Relaxed structures from a DFT study of SiHBr2 adsorbed on Si-terminated hexagonal MoSi2(10-11)

They can include metastable forms and reference structures, such as a clean host or a free molecule. Learned potentials proposed many of the starting structures, and made any amorphous part.

A slab (Br2HMo18Si43), relaxed in rev-vdW-DF2 with the first 27 atoms held:
64
Lattice="10.3614 0 0 -1.1248 10.3002 0 0 0 22.5" pbc="T T F"
Si 4.466 0.665 6
Si 9.451 2.389 6.018
Si 7.545 4.098 6
Si 2.169 5.822 6.018
Si 0.262 7.532 6
Si 5.248 9.255 6.018
Si 1.502 1.751 6.596
Si 4.58 5.184 6.596
Si 7.659 8.617 6.596
Si 7.383 1.099 7.139
Mo 5.476 2.832 7.148
Si 0.1 4.532 7.139
Mo 8.555 6.265 7.148
Si 3.179 7.965 7.139
Mo 1.273 9.699 7.148
Mo 9.818 0.487 7.717
Mo 2.536 3.92 7.717
Mo 5.614 7.354 7.717
Si 3.408 1.566 8.296
Mo 8.417 3.292 8.287
Si 6.487 4.999 8.296
Mo 1.134 6.726 8.287
Si -0.796 8.433 8.296
Mo 4.213 10.159 8.287
Si 0.491 2.657 8.839
Si 3.57 6.09 8.839
Si 6.649 9.524 8.839
Si 4.462 3.821 9.345
Si 1.389 0.368 9.374
Si 6.364 2.089 9.428
Si 9.433 5.54 9.417
Si 7.543 7.233 9.374
Si 2.166 8.969 9.419
Si 8.77 1.483 10.088
Si 1.481 4.906 10.068
Si 4.569 8.346 10.084
Mo 2.37 2.55 10.5
Mo 5.426 5.986 10.47
Mo 8.5 9.42 10.473
Si 4.261 0.841 10.614
Si 0.06 7.692 10.57
Si 7.341 4.233 10.651
Mo 9.805 3.647 11.114
Mo 6.709 0.191 11.166
Mo 2.499 7.066 11.174
Mo 5.239 3.08 11.637
Mo 8.345 6.474 11.608
Mo 1.03 9.888 11.606
Si 3.372 4.733 11.828
Si 6.484 8.143 11.849
Si 0.248 1.268 11.86
Si 0.379 5.861 12.227
Si 3.45 9.261 12.217
Si 7.612 2.375 12.354
Si 1.413 3.529 12.772
Si 6.28 5.239 12.833
Si 4.558 6.914 12.817
Si 9.363 8.581 12.814
Si 7.646 10.288 12.837
Si 2.797 1.592 12.946
H 8.056 2.71 13.749
Si 4.792 2.515 14.01
Br 5.682 0.793 15.201
Br 4.217 3.951 15.658

A slab (Br2HMo18Si43), relaxed in rev-vdW-DF2 with the first 27 atoms held:
64
Lattice="10.3614 0 0 -1.1248 10.3002 0 0 0 22.5" pbc="T T F"
Si 4.466 0.665 6
Si 9.451 2.389 6.018
Si 7.545 4.098 6
Si 2.169 5.822 6.018
Si 0.262 7.532 6
Si 5.248 9.255 6.018
Si 1.502 1.751 6.596
Si 4.58 5.184 6.596
Si 7.659 8.617 6.596
Si 7.383 1.099 7.139
Mo 5.476 2.832 7.148
Si 0.1 4.532 7.139
Mo 8.555 6.265 7.148
Si 3.179 7.965 7.139
Mo 1.273 9.699 7.148
Mo 9.818 0.487 7.717
Mo 2.536 3.92 7.717
Mo 5.614 7.354 7.717
Si 3.408 1.566 8.296
Mo 8.417 3.292 8.287
Si 6.487 4.999 8.296
Mo 1.134 6.726 8.287
Si -0.796 8.433 8.296
Mo 4.213 10.159 8.287
Si 0.491 2.657 8.839
Si 3.57 6.09 8.839
Si 6.649 9.524 8.839
Si 1.393 0.37 9.363
Si 6.35 2.093 9.437
Si 4.457 3.792 9.39
Si 9.449 5.541 9.414
Si 7.546 7.236 9.373
Si 2.174 8.958 9.414
Si 8.751 1.475 10.039
Si 1.513 4.906 10.071
Si 4.592 8.335 10.069
Mo 2.358 2.534 10.518
Mo 5.427 5.973 10.484
Mo 8.49 9.429 10.499
Si 4.237 0.825 10.638
Si 7.353 4.284 10.554
Si 0.071 7.68 10.556
Mo 9.803 3.648 11.122
Mo 2.508 7.038 11.179
Mo 6.707 0.212 11.272
Mo 8.338 6.48 11.605
Mo 1.01 9.86 11.582
Mo 5.347 3.042 11.671
Si 0.205 1.278 11.812
Si 3.427 4.674 11.859
Si 6.447 8.126 11.865
Si 7.836 2.535 12.195
Si 0.359 5.877 12.232
Si 3.408 9.149 12.248
Si 1.446 3.598 12.805
Si 6.311 5.195 12.838
Si 4.569 6.857 12.844
Si 9.383 8.537 12.811
Si 7.699 10.294 12.901
Si 2.375 1.474 13.041
Si 6.018 1.174 13.448
H 4.784 2.287 13.37
Br 3.623 9.843 14.779
Br 7.14 1.979 15.275

A slab (Br2HMo18Si43), relaxed in rev-vdW-DF2 with the first 27 atoms held:
64
Lattice="10.3614 0 0 -1.1248 10.3002 0 0 0 22.5" pbc="T T F"
Si 4.466 0.665 6
Si 9.451 2.389 6.018
Si 7.545 4.098 6
Si 2.169 5.822 6.018
Si 0.262 7.532 6
Si 5.248 9.255 6.018
Si 1.502 1.751 6.596
Si 4.58 5.184 6.596
Si 7.659 8.617 6.596
Si 7.383 1.099 7.139
Mo 5.476 2.832 7.148
Si 0.1 4.532 7.139
Mo 8.555 6.265 7.148
Si 3.179 7.965 7.139
Mo 1.273 9.699 7.148
Mo 9.818 0.487 7.717
Mo 2.536 3.92 7.717
Mo 5.614 7.354 7.717
Si 3.408 1.566 8.296
Mo 8.417 3.292 8.287
Si 6.487 4.999 8.296
Mo 1.134 6.726 8.287
Si -0.796 8.433 8.296
Mo 4.213 10.159 8.287
Si 0.491 2.657 8.839
Si 3.57 6.09 8.839
Si 6.649 9.524 8.839
Si 1.391 0.372 9.366
Si 6.366 2.089 9.412
Si 4.463 3.816 9.352
Si 9.435 5.541 9.425
Si 7.543 7.241 9.371
Si 2.163 8.974 9.431
Si 8.761 1.476 10.059
Si 1.471 4.911 10.075
Si 4.564 8.345 10.093
Mo 2.375 2.552 10.505
Mo 5.426 5.986 10.452
Mo 8.489 9.427 10.485
Si 7.341 4.267 10.598
Si 0.063 7.702 10.573
Si 4.251 0.821 10.677
Mo 6.701 0.214 11.124
Mo 9.773 3.628 11.156
Mo 2.501 7.057 11.195
Mo 5.266 3.094 11.641
Mo 8.333 6.495 11.606
Mo 1.009 9.911 11.587
Si 0.257 1.268 11.828
Si 3.368 4.724 11.799
Si 6.448 8.16 11.86
Si 7.688 2.354 12.21
Si 0.363 5.87 12.249
Si 3.369 9.23 12.385
Si 1.396 3.508 12.779
Si 6.324 5.243 12.825
Si 4.583 6.864 12.791
Si 9.364 8.597 12.838
Si 8.729 0.019 12.852
Si 2.797 1.581 12.994
Si 4.692 2.743 14.046
Br 3.753 9.429 14.67
H 5.497 1.923 14.994
Br 3.82 4.272 15.491

A slab (Br2HMo18Si43), relaxed in rev-vdW-DF2 with the first 27 atoms held:
64
Lattice="10.3614 0 0 -1.1248 10.3002 0 0 0 22.5" pbc="T T F"
Si 4.466 0.665 6
Si 9.451 2.389 6.018
Si 7.545 4.098 6
Si 2.169 5.822 6.018
Si 0.262 7.532 6
Si 5.248 9.255 6.018
Si 1.502 1.751 6.596
Si 4.58 5.184 6.596
Si 7.659 8.617 6.596
Si 7.383 1.099 7.139
Mo 5.476 2.832 7.148
Si 0.1 4.532 7.139
Mo 8.555 6.265 7.148
Si 3.179 7.965 7.139
Mo 1.273 9.699 7.148
Mo 9.818 0.487 7.717
Mo 2.536 3.92 7.717
Mo 5.614 7.354 7.717
Si 3.408 1.566 8.296
Mo 8.417 3.292 8.287
Si 6.487 4.999 8.296
Mo 1.134 6.726 8.287
Si -0.796 8.433 8.296
Mo 4.213 10.159 8.287
Si 0.491 2.657 8.839
Si 3.57 6.09 8.839
Si 6.649 9.524 8.839
Si 1.379 0.365 9.399
Si 6.364 2.097 9.422
Si 4.467 3.798 9.364
Si 9.452 5.533 9.414
Si 7.557 7.238 9.357
Si 2.139 8.985 9.417
Si 4.528 8.341 10.01
Si 8.773 1.468 10.085
Si 1.493 4.909 10.082
Mo 2.342 2.557 10.476
Mo 5.431 5.992 10.483
Mo 8.514 9.394 10.54
Si 4.27 0.833 10.589
Si 7.351 4.245 10.558
Si 0.059 7.699 10.68
Mo 6.703 0.204 11.142
Mo 2.528 7.071 11.096
Mo 9.787 3.611 11.182
Mo 5.251 3.061 11.6
Mo 8.281 6.437 11.586
Mo 1.143 9.934 11.64
Si 6.305 8.121 11.747
Si 0.338 1.256 11.836
Si 3.366 4.712 11.85
Si 7.638 2.453 12.248
Si 3.54 9.228 12.193
Si 0.337 5.792 12.263
Si 8.707 0.157 12.81
Si 3.246 1.782 12.819
Si 1.48 3.439 12.848
Si 6.268 5.136 12.822
Si 4.509 6.857 12.849
Si 8.356 8.297 13.093
Br 0.498 8.994 14.205
Si 0.937 6.611 14.356
H 2.344 6.626 14.856
Br -0.382 6.031 16.077

A slab (Br2HMo18Si43), relaxed in rev-vdW-DF2 with the first 27 atoms held:
64
Lattice="10.3614 0 0 -1.1248 10.3002 0 0 0 22.5" pbc="T T F"
Si 4.466 0.665 6
Si 9.451 2.389 6.018
Si 7.545 4.098 6
Si 2.169 5.822 6.018
Si 0.262 7.532 6
Si 5.248 9.255 6.018
Si 1.502 1.751 6.596
Si 4.58 5.184 6.596
Si 7.659 8.617 6.596
Si 7.383 1.099 7.139
Mo 5.476 2.832 7.148
Si 0.1 4.532 7.139
Mo 8.555 6.265 7.148
Si 3.179 7.965 7.139
Mo 1.273 9.699 7.148
Mo 9.818 0.487 7.717
Mo 2.536 3.92 7.717
Mo 5.614 7.354 7.717
Si 3.408 1.566 8.296
Mo 8.417 3.292 8.287
Si 6.487 4.999 8.296
Mo 1.134 6.726 8.287
Si -0.796 8.433 8.296
Mo 4.213 10.159 8.287
Si 0.491 2.657 8.839
Si 3.57 6.09 8.839
Si 6.649 9.524 8.839
Si 1.387 0.367 9.378
Si 6.363 2.105 9.433
Si 4.467 3.805 9.373
Si 9.439 5.542 9.435
Si 7.548 7.241 9.368
Si 2.153 8.976 9.424
Si 8.767 1.483 10.088
Si 1.486 4.914 10.09
Si 4.561 8.351 10.08
Mo 2.338 2.553 10.471
Mo 5.415 5.993 10.473
Mo 8.503 9.425 10.468
Si 4.273 0.843 10.597
Si 7.346 4.283 10.587
Si 0.066 7.673 10.638
Mo 2.516 7.075 11.146
Mo 6.707 0.196 11.186
Mo 9.78 3.626 11.173
Mo 5.249 3.061 11.617
Mo 8.324 6.496 11.597
Mo 1.056 9.912 11.622
Si 0.321 1.277 11.839
Si 3.377 4.72 11.839
Si 6.471 8.149 11.81
Si 7.658 2.438 12.235
Si 3.465 9.266 12.226
Si 0.374 5.809 12.369
Si 8.763 0.027 12.818
Si 3.217 1.737 12.829
Si 1.48 3.426 12.811
Si 6.311 5.176 12.835
Si 4.561 6.878 12.817
Si 9.331 8.605 12.812
Si 0.59 6.122 14.713
H 0.168 7.479 15.173
Br 2.634 5.819 15.613
Br 9.552 4.644 15.669
